Relaxed structures: Fm-3m Ir(100) on Fm-3m NiO(100)

5 cells of Ir(100) on 2 of NiO(100), with [031] along [01-1]; the film is strained by −3.1% and −3.3% in the plane and +2.4% along its normal. The learned potential PET-MAD placed the film on the substrate, for up to three pairs of terminations. DFT then relaxed up to 6 Å on each side of the interface, with the rest of the substrate held and the rest of the film rigid, and the same atoms of each slab alone.

The strained slab of Fm-3m Ir(100) alone (Ir35), relaxed in r2SCAN+rVV10:
35
Lattice="0 5.8625 0 -5.8727 0 0 0 0 25.6" pbc="T T F"
Ir -3.809 0.277 6.976
Ir -1.46 1.45 6.976
Ir -4.984 2.622 6.976
Ir -2.635 3.795 6.976
Ir -0.285 4.967 6.976
Ir -5.574 0.864 8.868
Ir -3.225 2.037 8.868
Ir -0.876 3.209 8.868
Ir -4.4 4.382 8.868
Ir -2.051 5.554 8.868
Ir -3.815 0.279 10.831
Ir -1.466 1.452 10.831
Ir -4.989 2.624 10.831
Ir -2.64 3.796 10.831
Ir -0.291 4.969 10.831
Ir -5.578 0.866 12.8
Ir -3.229 2.039 12.8
Ir -0.88 3.211 12.8
Ir -4.403 4.384 12.8
Ir -2.054 5.556 12.8
Ir -3.815 0.279 14.77
Ir -1.466 1.452 14.77
Ir -4.99 2.624 14.77
Ir -2.641 3.797 14.77
Ir -0.291 4.969 14.77
Ir -5.574 0.864 16.731
Ir -3.225 2.037 16.731
Ir -0.876 3.209 16.731
Ir -4.4 4.382 16.731
Ir -2.051 5.554 16.731
Ir -3.809 0.278 18.625
Ir -1.46 1.45 18.625
Ir -4.984 2.623 18.625
Ir -2.635 3.795 18.625
Ir -0.285 4.968 18.625
